Relaxed structures from a DFT study of these cases:
- the reaction O-H* + Hf(NMe2)4 → O-Hf(NMe2)3* + HNMe2 (Hf(NMe2)4 = tetrakis(dimethylamido)hafnium) at a full inhibitor layer of acetic acid (bound by AcOH + OH* → C2H3O2* + H2O; 4.5 per nm²), less one molecule per cell, on hydroxylated monoclinic ZrO2(-111), with 4.5 bridging OH per nm²
- tetrakis(dimethylamido)hafnium adsorbed on a full inhibitor layer of acetic acid (bound by AcOH + OH* → C2H3O2* + H2O; 4.5 per nm²), less one molecule per cell, on hydroxylated monoclinic ZrO2(-111), with 4.5 bridging OH per nm²
- the reaction [C2H3O2]* + Hf(NMe2)4 → NMe2* + [C2H3O2]Hf(NMe2)3* (Hf(NMe2)4 = tetrakis(dimethylamido)hafnium) at a full inhibitor layer of acetic acid (bound by AcOH + OH* → C2H3O2* + H2O; 4.5 per nm²), less one molecule per cell, on hydroxylated monoclinic ZrO2(-111), with 4.5 bridging OH per nm²
- the reaction [C2H3O2]* + Hf(NMe2)4 → NMe2* + [C2H3O2]Hf(NMe2)3* (Hf(NMe2)4 = tetrakis(dimethylamido)hafnium) at a full inhibitor layer of acetic acid (bound by AcOH + OH* → C2H3O2* + H2O; 4.5 per nm²) on hydroxylated monoclinic ZrO2(-111), with 4.5 bridging OH per nm²
- tetrakis(dimethylamido)hafnium adsorbed on a full inhibitor layer of acetic acid (bound by AcOH + OH* → C2H3O2* + H2O; 4.5 per nm²) on hydroxylated monoclinic ZrO2(-111), with 4.5 bridging OH per nm²

They can include metastable forms and reference structures, such as a clean host or a free molecule. Learned potentials proposed many of the starting structures, and made any amorphous part.

A slab (C20H48HfN4O84Zr36), relaxed in r2SCAN+rVV10 with the first 45 atoms held:
193
Lattice="11.9703 0 0 -4.9808 11.1149 0 0 0 30" pbc="T T F"
H 0.136 2.003 6.001
H 6.455 5.707 6.001
H 0.808 9.414 6
H 7.439 2.711 6.131
H 1.79 6.416 6.131
H -3.862 10.115 6.135
O -0.314 2.757 6.399
O 6.005 6.461 6.4
O 0.357 10.167 6.4
O 7.946 3.331 6.665
O 2.297 7.037 6.664
O -3.355 10.739 6.665
O 10.665 0.424 7.316
O 5.014 4.129 7.315
O -0.636 7.834 7.316
O 4.149 0.677 7.63
O 8.146 0.699 7.563
Zr 9.684 2.355 7.648
O -1.501 4.382 7.631
O 2.496 4.404 7.561
Zr 4.033 6.059 7.648
O -3.155 8.109 7.562
O 4.819 8.087 7.63
Zr -1.617 9.764 7.648
Zr 3.741 2.632 8.046
Zr -1.91 6.337 8.046
Zr 4.411 10.042 8.046
Zr 6.226 0.108 8.101
Zr 0.575 3.813 8.1
Zr 6.894 7.518 8.101
O 1.751 2.014 8.175
O 8.07 5.719 8.178
O 2.42 9.424 8.178
Zr 0.501 0.4 8.405
Zr 6.821 4.106 8.405
Zr 1.17 7.811 8.405
O 5.89 2.14 8.743
O 0.24 5.845 8.743
O 6.559 9.55 8.743
O -0.659 2.231 9.026
O 5.661 5.936 9.027
O 0.01 9.641 9.027
O 8.57 3.07 9.241
O 2.919 6.775 9.241
O -2.731 10.48 9.241
O 3.801 3.005 9.991
O -1.842 6.726 9.98
O 4.46 10.432 9.982
O 6.681 0.19 10.322
O 1.032 3.897 10.318
O 7.338 7.598 10.307
O 0.243 0.321 10.541
O 6.566 4.019 10.542
O 0.915 7.724 10.543
Zr 5.55 2.033 10.856
Zr -0.091 5.743 10.863
Zr 6.207 9.455 10.874
O -1.403 4.175 11.036
O 4.248 0.464 11.058
Zr 6.047 6.044 11.15
O 4.91 7.868 11.052
Zr -0.269 2.335 11.165
Zr 8.626 3.548 11.241
Zr 0.404 9.748 11.153
Zr 2.965 7.234 11.266
Zr -2.691 10.945 11.262
O 9.748 1.741 11.422
O 4.092 5.433 11.399
O -1.543 9.147 11.416
Zr 8.448 0.154 11.595
Zr 2.781 3.877 11.585
Zr -2.873 7.59 11.555
O 8.129 5.579 11.845
O 1.818 1.86 11.863
O 2.464 9.261 11.886
O 7.308 2 12.103
O 1.644 5.694 12.12
O -3.998 9.398 12.071
O -1.111 6.635 12.444
O 5.168 10.311 12.438
O 4.561 2.927 12.462
O -0.175 2.851 13.175
O 6.115 6.463 13.179
O 0.474 10.23 13.193
O 8.955 3.678 13.438
O 3.308 7.317 13.456
O -2.339 11.023 13.454
O -3.17 7.502 13.642
O 8.073 0.05 13.707
O 2.465 3.758 13.666
O 0.208 0.208 14.016
Zr 1.529 1.739 13.959
Zr 7.848 5.474 13.951
Zr 2.237 9.127 13.995
O 0.885 7.611 14.245
Zr 7.714 2.066 14.291
O 6.573 3.896 14.314
Zr 4.561 3.307 14.421
Zr 2.056 5.724 14.426
Zr -1.111 7.064 14.392
Zr -3.639 9.445 14.387
Zr 5.237 10.763 14.457
O 6.404 8.869 14.566
O 5.78 1.479 14.722
Zr -1.312 3.656 14.705
O 0.062 5.251 14.705
Zr 5.009 7.316 14.73
Zr -0.637 11.005 14.682
O 9.769 1.651 14.76
O 4.154 5.288 14.879
O -1.531 9.091 14.991
O 3.289 1.721 15.098
O -2.381 5.506 15.077
O 3.965 9.171 15.081
O 0.594 2.715 15.734
O 6.905 6.385 15.722
O 1.14 10.016 15.751
O 2.491 6.982 16.216
O 1.984 4.363 16.343
O -3.706 10.576 16.292
O 7.988 2.635 16.412
O 8.309 7.996 16.373
O 6.043 10.826 16.539
C 1.298 3.371 16.618
C 7.641 6.992 16.62
O 10.052 3.402 16.806
O 4.589 7.175 16.911
H 4.692 2.244 17.014
C 1.152 10.459 16.951
C -4.759 10.712 16.997
C 3.366 6.978 17.14
C 8.96 2.892 17.181
H 3.16 9.766 17.232
O 0.135 11.067 17.374
H 5.85 3.522 17.452
H -1.468 9.248 17.699
C 4.955 2.969 17.785
C 2.364 10.259 17.788
H 4.136 3.707 17.853
H 8.271 5.454 17.893
C 1.265 2.846 18.011
C 7.649 6.352 17.969
H -0.396 7.859 17.952
H 7.686 0.125 18.125
H 2.01 2.046 18.087
H 0.285 2.425 18.231
H 6.639 6.041 18.233
C 2.923 6.724 18.544
C -1.05 8.596 18.466
C -4.585 10.651 18.482
C 8.813 2.563 18.636
H 1.528 3.624 18.723
H 3.06 5.655 18.734
H 1.868 6.96 18.661
H 8.076 7.013 18.719
H 7.402 9.589 18.746
H 2.073 9.674 18.668
H 9.415 1.671 18.834
H -3.629 11.071 18.793
H 7.772 2.365 18.889
H -1.888 8.012 18.881
H 11.534 0.007 19.002
N 5.167 2.296 19.05
H 9.221 3.365 19.251
H 3.536 7.275 19.255
N -0.361 9.325 19.507
Hf 4.781 0.307 19.707
H 6.387 3.878 19.777
C 5.481 3.307 20.045
H 4.674 4.056 20.139
H 0.567 7.56 20.242
H 7.758 0.418 20.261
H 2.987 2.682 20.547
N 2.957 0.581 20.598
C -0.034 8.417 20.589
H 1.38 1.974 20.803
H -2.483 9.661 20.853
C 2.452 1.868 21.034
H 5.64 2.862 21.029
H -0.938 7.98 21.05
H -3.853 10.763 21.102
C -2.77 10.634 21.248
C 7.408 0.408 21.294
N 5.967 0.342 21.362
H 0.529 8.926 21.372
H 7.797 1.32 21.776
H 2.902 10.664 21.796
H 2.554 1.994 22.124
H -2.604 10.628 22.338
C 5.522 0.341 22.738
H 4.434 0.312 22.794
H 5.866 1.241 23.273
H 0.934 10.588 23.292

A slab (C20H48HfN4O84Zr36), relaxed in r2SCAN+rVV10 with the first 45 atoms held:
193
Lattice="11.9703 0 0 -4.9808 11.1149 0 0 0 30" pbc="T T F"
H 0.136 2.003 6.001
H 6.455 5.707 6.001
H 0.808 9.414 6
H 7.439 2.711 6.131
H 1.79 6.416 6.131
H -3.862 10.115 6.135
O -0.314 2.757 6.399
O 6.005 6.461 6.4
O 0.357 10.167 6.4
O 7.946 3.331 6.665
O 2.297 7.037 6.664
O -3.355 10.739 6.665
O 10.665 0.424 7.316
O 5.014 4.129 7.315
O -0.636 7.834 7.316
O 4.149 0.677 7.63
O 8.146 0.699 7.563
Zr 9.684 2.355 7.648
O -1.501 4.382 7.631
O 2.496 4.404 7.561
Zr 4.033 6.059 7.648
O -3.155 8.109 7.562
O 4.819 8.087 7.63
Zr -1.617 9.764 7.648
Zr 3.741 2.632 8.046
Zr -1.91 6.337 8.046
Zr 4.411 10.042 8.046
Zr 6.226 0.108 8.101
Zr 0.575 3.813 8.1
Zr 6.894 7.518 8.101
O 1.751 2.014 8.175
O 8.07 5.719 8.178
O 2.42 9.424 8.178
Zr 0.501 0.4 8.405
Zr 6.821 4.106 8.405
Zr 1.17 7.811 8.405
O 5.89 2.14 8.743
O 0.24 5.845 8.743
O 6.559 9.55 8.743
O -0.659 2.231 9.026
O 5.661 5.936 9.027
O 0.01 9.641 9.027
O 8.57 3.07 9.241
O 2.919 6.775 9.241
O -2.731 10.48 9.241
O 3.801 3.004 9.991
O -1.842 6.725 9.981
O 4.459 10.432 9.982
O 6.681 0.19 10.323
O 1.033 3.897 10.319
O 7.339 7.598 10.308
O 0.242 0.321 10.543
O 6.565 4.018 10.543
O 0.915 7.724 10.545
Zr 5.551 2.034 10.856
Zr -0.09 5.744 10.863
Zr 6.208 9.455 10.875
O -1.402 4.175 11.037
O 4.249 0.464 11.059
O 4.91 7.868 11.053
Zr -0.269 2.336 11.166
Zr 8.627 3.548 11.242
Zr 6.048 6.044 11.15
Zr 0.404 9.748 11.154
Zr 2.965 7.234 11.268
Zr -2.691 10.944 11.263
O 9.748 1.742 11.422
O 4.091 5.433 11.399
O -1.543 9.147 11.416
Zr 8.448 0.153 11.597
Zr 2.781 3.876 11.587
Zr -2.873 7.59 11.557
O 8.129 5.579 11.846
O 1.818 1.86 11.865
O 2.464 9.261 11.887
O 7.309 2.001 12.104
O 1.644 5.693 12.124
O -3.997 9.398 12.073
O -1.11 6.635 12.447
O 5.169 10.313 12.439
O 4.561 2.926 12.464
O -0.175 2.85 13.178
O 6.117 6.462 13.181
O 0.474 10.228 13.196
O 8.956 3.679 13.44
O 3.307 7.318 13.457
O -2.338 11.023 13.457
O -3.17 7.502 13.645
O 8.073 0.051 13.707
O 2.466 3.757 13.669
O 0.21 0.208 14.022
Zr 1.53 1.74 13.962
Zr 7.849 5.474 13.954
Zr 2.236 9.129 13.997
O 0.886 7.611 14.25
Zr 7.714 2.067 14.292
O 6.573 3.896 14.313
Zr 4.56 3.306 14.422
Zr 2.057 5.726 14.428
Zr -1.11 7.064 14.396
Zr -3.64 9.445 14.391
Zr 5.236 10.763 14.459
O 6.404 8.868 14.565
O 5.78 1.478 14.725
Zr -1.312 3.655 14.711
O 0.062 5.251 14.708
Zr 5.009 7.316 14.73
Zr -0.638 11.005 14.687
O 9.769 1.653 14.764
O 4.154 5.289 14.879
O -1.531 9.092 14.995
O 3.289 1.721 15.104
O -2.38 5.505 15.08
O 3.966 9.171 15.081
O 0.592 2.716 15.739
O 6.907 6.382 15.726
O 1.146 10.017 15.756
O 2.497 6.984 16.22
O 1.985 4.362 16.349
O -3.714 10.573 16.303
O 7.983 2.643 16.411
O 8.306 7.998 16.375
O 6.034 10.824 16.536
C 1.301 3.369 16.623
C 7.639 6.994 16.624
O 10.047 3.406 16.815
O 4.597 7.179 16.91
H 4.838 2.228 16.991
C 1.153 10.46 16.956
C -4.77 10.714 17.001
C 3.374 6.987 17.142
C 8.947 2.912 17.187
H 3.171 9.794 17.238
O 0.128 11.054 17.378
H 5.886 3.547 17.552
H -1.412 9.181 17.664
C 4.989 2.951 17.794
H 4.136 3.653 17.797
C 2.372 10.287 17.79
H 8.364 5.527 17.927
H -0.303 7.824 17.933
C 1.27 2.837 18.013
C 7.653 6.358 17.976
H 7.682 0.164 18.107
H 1.984 2.008 18.074
H 0.278 2.453 18.242
H 6.668 5.955 18.209
C -0.991 8.537 18.435
C 2.931 6.748 18.548
C -4.611 10.665 18.487
C 8.778 2.618 18.648
H 1.571 3.601 18.726
H 2.959 5.667 18.71
H 1.905 7.081 18.685
H 7.991 7.058 18.737
H 2.092 9.716 18.682
H -1.819 7.925 18.831
H 7.308 9.607 18.766
H -3.637 11.036 18.804
H 9.376 1.731 18.879
H 7.733 2.426 18.892
H 11.528 0.071 18.993
N 5.118 2.264 19.062
H 9.177 3.436 19.248
H 3.604 7.222 19.26
N -0.346 9.284 19.493
Hf 4.748 0.268 19.708
H 6.273 3.843 19.892
C 5.352 3.266 20.087
H 4.535 4.01 20.13
H 7.712 0.478 20.269
H 0.608 7.546 20.265
N 2.916 0.487 20.598
H 2.892 2.589 20.568
C -0.026 8.389 20.588
H 1.299 1.836 20.78
H -2.474 9.554 20.833
C 2.369 1.756 21.035
H -0.931 7.93 21.025
H 5.441 2.812 21.077
H -3.874 10.619 21.078
C -2.79 10.516 21.233
C 7.359 0.492 21.302
N 5.927 0.327 21.369
H 0.5 8.919 21.384
H 7.684 1.449 21.744
H 2.908 10.805 21.841
H 2.443 1.874 22.128
H -2.634 10.506 22.325
C 5.477 0.309 22.742
H 4.396 0.181 22.795
H 5.733 1.246 23.264
H 0.963 10.605 23.313

A slab (C12H24O84Zr36), relaxed in r2SCAN+rVV10 with the first 45 atoms held:
156
Lattice="11.9703 0 0 -4.9808 11.1149 0 0 0 27.5" pbc="T T F"
H 0.136 2.003 6.001
H 6.455 5.707 6.001
H 0.808 9.414 6
H 7.439 2.711 6.131
H 1.79 6.416 6.131
H -3.862 10.115 6.135
O -0.314 2.757 6.399
O 6.005 6.461 6.4
O 0.357 10.167 6.4
O 7.946 3.331 6.665
O 2.297 7.037 6.664
O -3.355 10.739 6.665
O 10.665 0.424 7.316
O 5.014 4.129 7.315
O -0.636 7.834 7.316
O 4.149 0.677 7.63
O 8.146 0.699 7.563
Zr 9.684 2.355 7.648
O -1.501 4.382 7.631
O 2.496 4.404 7.561
Zr 4.033 6.059 7.648
O -3.155 8.109 7.562
O 4.819 8.087 7.63
Zr -1.617 9.764 7.647
Zr 3.741 2.632 8.046
Zr -1.91 6.337 8.046
Zr 4.411 10.042 8.046
Zr 6.226 0.108 8.101
Zr 0.575 3.813 8.1
Zr 6.894 7.518 8.101
O 1.751 2.014 8.175
O 8.07 5.719 8.178
O 2.42 9.424 8.178
Zr 0.501 0.4 8.405
Zr 6.821 4.106 8.405
Zr 1.17 7.811 8.405
O 5.89 2.14 8.743
O 0.24 5.845 8.743
O 6.559 9.55 8.743
O -0.659 2.231 9.026
O 5.661 5.936 9.027
O 0.01 9.641 9.027
O 8.57 3.07 9.241
O 2.919 6.775 9.241
O -2.731 10.48 9.241
O 3.8 3.004 9.987
O -1.843 6.726 9.979
O 4.461 10.431 9.983
O 6.681 0.189 10.324
O 1.03 3.896 10.315
O 7.338 7.599 10.308
O 0.243 0.321 10.542
O 6.565 4.017 10.541
O 0.916 7.726 10.544
Zr 5.553 2.031 10.852
Zr -0.09 5.744 10.859
Zr 6.208 9.456 10.876
O -1.402 4.173 11.035
O 4.249 0.464 11.063
Zr 6.046 6.044 11.15
O 4.911 7.868 11.054
Zr -0.272 2.334 11.164
Zr 8.627 3.546 11.241
Zr 0.406 9.748 11.165
Zr 2.964 7.237 11.268
Zr -2.689 10.943 11.263
O 9.748 1.74 11.422
O 4.091 5.433 11.399
O -1.544 9.146 11.418
Zr 8.449 0.149 11.598
Zr 2.778 3.88 11.576
Zr -2.874 7.59 11.553
O 8.128 5.575 11.843
O 1.816 1.861 11.861
O 2.473 9.258 11.886
O 7.308 2 12.104
O 1.642 5.696 12.117
O -3.996 9.4 12.077
O 4.557 2.93 12.447
O -1.113 6.631 12.439
O 5.175 10.314 12.443
O -0.181 2.847 13.18
O 6.115 6.463 13.181
O 0.487 10.218 13.195
O 8.96 3.674 13.441
O 3.306 7.314 13.461
O -2.343 11.031 13.469
O -3.179 7.491 13.639
O 8.079 0.05 13.707
O 2.461 3.765 13.657
Zr 7.851 5.47 13.948
O 0.21 0.207 14.04
Zr 1.529 1.74 13.954
Zr 2.232 9.129 14.003
O 0.887 7.598 14.247
Zr 7.713 2.064 14.288
O 6.573 3.9 14.306
Zr 4.558 3.313 14.395
Zr 2.054 5.724 14.422
Zr -1.112 7.059 14.383
Zr -3.629 9.441 14.387
Zr 5.236 10.757 14.464
O 6.413 8.866 14.578
O 5.777 1.492 14.711
Zr -1.31 3.651 14.716
O 0.064 5.243 14.714
Zr 5.013 7.319 14.73
Zr -0.635 11.021 14.704
O 9.764 1.649 14.778
O 4.149 5.289 14.886
O -1.526 9.069 14.959
O 3.286 1.754 15.097
O -2.379 5.497 15.084
O 3.975 9.164 15.077
O 0.598 2.71 15.741
O 6.909 6.38 15.73
O 1.214 9.983 15.764
O 2.476 6.965 16.241
O -3.725 10.542 16.318
O 7.965 2.642 16.419
O 2.007 4.342 16.361
O 8.339 7.975 16.371
C 1.376 3.308 16.603
C 7.673 6.97 16.614
O 6.025 10.812 16.569
O 10.044 3.361 16.833
O 4.581 7.161 16.921
C 0.796 10.361 16.915
C -4.777 10.672 17.018
O -0.297 10.963 16.98
C 3.363 6.937 17.147
C 8.964 2.812 17.179
H 2.095 1.728 17.768
H 8.114 5.314 17.837
H 2.676 9.982 17.838
C 1.503 2.633 17.928
C 7.702 6.318 17.96
C 1.624 10.049 18.116
H 0.516 2.334 18.28
H 6.677 6.213 18.319
H 1.309 9.073 18.494
C -4.617 10.573 18.511
H 9.188 1.253 18.562
C 8.859 2.297 18.586
C 2.954 6.612 18.554
H 2.003 3.274 18.65
H 1.872 6.585 18.652
H 8.311 6.887 18.658
H 3.354 5.623 18.789
H 7.14 9.532 18.773
H -3.598 10.796 18.816
H 7.828 2.323 18.934
H 1.461 10.789 18.896
H 11.614 0.089 19.03
H 9.516 2.848 19.256
H 3.397 7.323 19.251

A slab (C12H24O84Zr36), relaxed in r2SCAN+rVV10 with the first 45 atoms held:
156
Lattice="11.9703 0 0 -4.9808 11.1149 0 0 0 27.5" pbc="T T F"
H 0.136 2.003 6.001
H 6.455 5.707 6.001
H 0.808 9.414 6
H 7.439 2.711 6.131
H 1.79 6.416 6.131
H -3.862 10.115 6.135
O -0.314 2.757 6.399
O 6.005 6.461 6.4
O 0.357 10.167 6.4
O 7.946 3.331 6.665
O 2.297 7.037 6.664
O -3.355 10.739 6.665
O 10.665 0.424 7.316
O 5.014 4.129 7.315
O -0.636 7.834 7.316
O 4.149 0.677 7.63
O 8.146 0.699 7.563
Zr 9.684 2.355 7.648
O -1.501 4.382 7.631
O 2.496 4.404 7.561
Zr 4.033 6.059 7.648
O -3.155 8.109 7.562
O 4.819 8.087 7.63
Zr -1.617 9.764 7.647
Zr 3.741 2.632 8.046
Zr -1.91 6.337 8.046
Zr 4.411 10.042 8.046
Zr 6.226 0.108 8.101
Zr 0.575 3.813 8.1
Zr 6.894 7.518 8.101
O 1.751 2.014 8.175
O 8.07 5.719 8.178
O 2.42 9.424 8.178
Zr 0.501 0.4 8.405
Zr 6.821 4.106 8.405
Zr 1.17 7.811 8.405
O 5.89 2.14 8.743
O 0.24 5.845 8.743
O 6.559 9.55 8.743
O -0.659 2.231 9.026
O 5.661 5.936 9.027
O 0.01 9.641 9.027
O 8.57 3.07 9.241
O 2.919 6.775 9.241
O -2.731 10.48 9.241
O 3.801 3.005 9.987
O -1.843 6.726 9.979
O 4.461 10.431 9.983
O 6.682 0.189 10.324
O 1.031 3.896 10.316
O 7.339 7.599 10.309
O 0.243 0.321 10.542
O 6.565 4.018 10.541
O 0.916 7.726 10.545
Zr 5.554 2.031 10.852
Zr -0.09 5.744 10.859
Zr 6.208 9.456 10.876
O -1.403 4.174 11.034
O 4.249 0.465 11.061
O 4.911 7.868 11.052
Zr -0.272 2.334 11.164
Zr 8.627 3.547 11.241
Zr 6.047 6.044 11.15
Zr 0.407 9.748 11.165
Zr 2.965 7.238 11.269
Zr -2.687 10.945 11.263
O 9.748 1.74 11.423
O 4.092 5.434 11.4
O -1.543 9.147 11.42
Zr 8.449 0.149 11.598
Zr 2.778 3.88 11.575
Zr -2.874 7.59 11.552
O 8.127 5.576 11.844
O 1.815 1.861 11.861
O 2.473 9.259 11.887
O 7.308 2 12.104
O 1.642 5.696 12.117
O -3.996 9.4 12.077
O 4.557 2.93 12.447
O -1.115 6.629 12.438
O 5.175 10.313 12.443
O -0.181 2.849 13.18
O 6.115 6.464 13.181
O 0.488 10.221 13.196
O 8.959 3.674 13.441
O 3.307 7.315 13.461
O -2.344 11.032 13.468
O -3.179 7.491 13.638
O 8.08 0.051 13.707
O 2.461 3.766 13.656
Zr 7.852 5.471 13.949
O 0.209 0.208 14.036
Zr 1.529 1.741 13.955
Zr 2.232 9.13 14.005
O 0.887 7.599 14.241
Zr 7.712 2.065 14.288
O 6.573 3.901 14.307
Zr 4.558 3.314 14.396
Zr 2.054 5.724 14.418
Zr -1.112 7.06 14.382
Zr -3.629 9.44 14.383
Zr 5.238 10.758 14.465
O 6.414 8.867 14.579
O 5.778 1.493 14.711
Zr -1.31 3.651 14.715
O 0.065 5.244 14.715
Zr 5.012 7.32 14.73
Zr -0.636 11.022 14.703
O 9.765 1.649 14.778
O 4.149 5.29 14.886
O -1.527 9.069 14.956
O 3.287 1.755 15.096
O -2.378 5.497 15.081
O 3.976 9.164 15.077
O 0.598 2.71 15.741
O 6.907 6.378 15.732
O 1.216 9.982 15.769
O 2.473 6.97 16.236
O -3.72 10.542 16.314
O 7.962 2.639 16.424
O 2.005 4.342 16.364
O 8.341 7.971 16.372
C 1.368 3.312 16.608
C 7.667 6.971 16.617
O 6.03 10.812 16.57
O 10.042 3.364 16.83
O 4.576 7.166 16.922
C 0.803 10.377 16.916
C -4.77 10.67 17.016
O -0.295 10.973 16.978
C 3.357 6.949 17.146
C 8.962 2.818 17.181
H 2.078 1.747 17.802
H 2.682 9.973 17.835
C 1.474 2.649 17.941
H 7.975 5.295 17.866
C 7.67 6.337 17.972
C 1.638 10.099 18.12
H 0.483 2.346 18.275
H 6.646 6.341 18.351
C -4.607 10.565 18.509
H 9.186 1.276 18.584
C 8.858 2.32 18.595
C 2.939 6.639 18.553
H 8.34 6.861 18.649
H 1.285 9.166 18.567
H 1.954 3.3 18.668
H 1.857 6.666 18.656
H 3.285 5.627 18.776
H 7.123 9.529 18.769
H -3.582 10.761 18.81
H 7.828 2.35 18.943
H 1.517 10.893 18.854
H 11.641 0.097 19.031
H 9.514 2.88 19.258
H 3.421 7.319 19.255

A slab (C20H48HfN4O84Zr36), relaxed in r2SCAN+rVV10 with the first 45 atoms held:
193
Lattice="11.9703 0 0 -4.9808 11.1149 0 0 0 30" pbc="T T F"
H 0.136 2.003 6.001
H 6.455 5.707 6.001
H 0.808 9.414 6
H 7.439 2.711 6.131
H 1.79 6.416 6.131
H -3.862 10.115 6.135
O -0.314 2.757 6.399
O 6.005 6.461 6.4
O 0.357 10.167 6.4
O 7.946 3.331 6.665
O 2.297 7.037 6.664
O -3.355 10.739 6.665
O 10.665 0.424 7.316
O 5.014 4.129 7.315
O -0.636 7.834 7.316
O 4.149 0.677 7.63
O 8.146 0.699 7.563
Zr 9.684 2.355 7.648
O -1.501 4.382 7.631
O 2.496 4.404 7.561
Zr 4.033 6.059 7.648
O -3.155 8.109 7.562
O 4.819 8.087 7.63
Zr -1.617 9.764 7.648
Zr 3.741 2.632 8.046
Zr -1.91 6.337 8.046
Zr 4.411 10.042 8.046
Zr 6.226 0.108 8.101
Zr 0.575 3.813 8.1
Zr 6.894 7.518 8.101
O 1.751 2.014 8.175
O 8.07 5.719 8.178
O 2.42 9.424 8.178
Zr 0.501 0.4 8.405
Zr 6.821 4.106 8.405
Zr 1.17 7.811 8.405
O 5.89 2.14 8.743
O 0.24 5.845 8.743
O 6.559 9.55 8.743
O -0.659 2.231 9.026
O 5.661 5.936 9.027
O 0.01 9.641 9.027
O 8.57 3.07 9.241
O 2.919 6.775 9.241
O -2.731 10.48 9.241
O 3.797 3.001 9.985
O -1.855 6.726 10.001
O 4.463 10.405 9.982
O 6.682 0.181 10.316
O 1.022 3.904 10.323
O 7.35 7.598 10.327
O 0.247 0.311 10.542
O 6.57 4.025 10.539
O 0.91 7.723 10.545
Zr 5.552 2.032 10.846
Zr -0.128 5.769 10.918
Zr 6.228 9.44 10.869
O -1.409 4.171 11.046
O 4.256 0.468 11.075
Zr -0.27 2.336 11.147
O 4.917 7.869 11.084
Zr 8.626 3.543 11.235
Zr 6.057 6.051 11.15
Zr 0.409 9.739 11.156
Zr 2.961 7.229 11.261
Zr -2.68 10.938 11.251
O 9.743 1.734 11.393
O 4.088 5.439 11.38
O -1.547 9.148 11.402
Zr 8.455 0.14 11.58
Zr 2.773 3.892 11.563
Zr -2.825 7.568 11.631
O 1.816 1.858 11.846
O 8.129 5.576 11.868
O 2.467 9.246 11.882
O 7.307 1.99 12.08
O 1.637 5.701 12.128
O -3.984 9.393 12.107
O 4.576 2.974 12.432
O 5.209 10.338 12.423
O -1.125 6.635 12.528
O -0.184 2.817 13.163
O 6.109 6.414 13.196
O 0.44 10.142 13.194
O 8.927 3.645 13.42
O -2.349 11.046 13.448
O 3.26 7.286 13.463
O 2.455 3.754 13.641
O 8.057 0.009 13.676
O -3.174 7.492 13.765
Zr 1.536 1.758 13.935
Zr 7.849 5.442 13.961
Zr 2.191 9.095 13.996
O 0.241 0.21 14.196
Zr 7.712 2.018 14.253
Zr 4.559 3.302 14.385
Zr 2.026 5.705 14.424
O 0.842 7.59 14.394
Zr -3.66 9.493 14.357
Zr 5.204 10.714 14.438
O 6.61 3.86 14.457
O 6.394 8.833 14.515
O 5.748 1.469 14.556
O 9.774 1.612 14.655
Zr -1.33 3.602 14.692
O 0.05 5.198 14.683
Zr -1.173 7.06 14.673
Zr 4.987 7.3 14.716
Zr -0.633 11.032 14.688
O 4.154 5.267 14.871
O 3.277 1.754 15.099
O -2.418 5.397 15.11
O 3.945 9.133 15.052
O -1.636 9.156 15.09
O 0.576 2.693 15.74
O 6.878 6.365 15.725
O 1.249 10.056 15.722
O 2.035 4.285 16.345
O 2.568 6.891 16.253
O 7.914 2.073 16.479
O -4.021 9.993 16.512
O 5.825 10.727 16.542
C 1.34 3.299 16.609
O 9.859 3.153 16.72
H -0.283 5.093 16.805
C 1.014 10.654 16.833
O 4.942 0.204 16.917
C 7.292 6.196 16.933
O 4.658 7.176 16.914
H 6.988 4.098 16.979
H 0.814 7.801 17.076
C 6.885 10.346 17.109
C 8.925 2.432 17.157
C 3.45 6.907 17.16
N -1.169 6.997 17.209
H -0.494 8.955 17.358
O 8.019 7.05 17.469
C 6.85 4.958 17.633
C -0.764 5.64 17.614
C -0.134 7.959 17.596
H 2.993 10.456 17.569
H 5.773 5.058 17.796
H 1.798 1.712 17.909
H -1.634 5.036 17.9
C 1.339 2.702 17.977
H -1.913 10.289 18.012
C 1.973 10.473 17.955
H 0.304 2.568 18.299
H 1.772 9.499 18.41
H -0.069 5.649 18.46
H 9.334 0.945 18.595
C 9.016 1.99 18.589
H 7.352 4.837 18.592
C 3.071 6.595 18.575
C 6.84 10.332 18.612
H 6.819 0.132 18.704
H 1.889 3.32 18.682
H 1.994 6.522 18.688
H 0.087 7.927 18.68
H 3.523 5.636 18.84
H 6.2 7.366 18.938
H 5.874 9.939 18.929
H -0.081 0.248 18.971
H -4.32 9.752 19.049
H 8.044 2.053 19.076
H 9.753 2.583 19.125
Hf -2.541 7.358 19.095
C -1.842 10.423 19.09
H 3.487 7.343 19.251
H -0.81 10.711 19.336
H 2.496 0.162 19.352
N -2.26 9.239 19.801
C 6.364 7.036 19.961
H 5.782 6.111 20.116
H 9.629 4.584 20.226
H -0.574 4.411 20.277
N 7.766 6.848 20.274
N -1.311 6.399 20.426
H 5.915 7.793 20.626
C -1.429 4.983 20.678
H 0.756 6.502 20.882
H -0.13 8.036 20.994
C -0.206 6.962 21.168
C -2.51 9.545 21.196
H -3.361 10.236 21.309
C 7.835 6.461 21.673
H -1.635 10.033 21.651
H -1.482 4.766 21.756
H -2.726 8.645 21.769
H 7.313 5.505 21.852
H 8.864 6.358 22.009
H -0.322 6.798 22.251
H 7.341 7.206 22.318
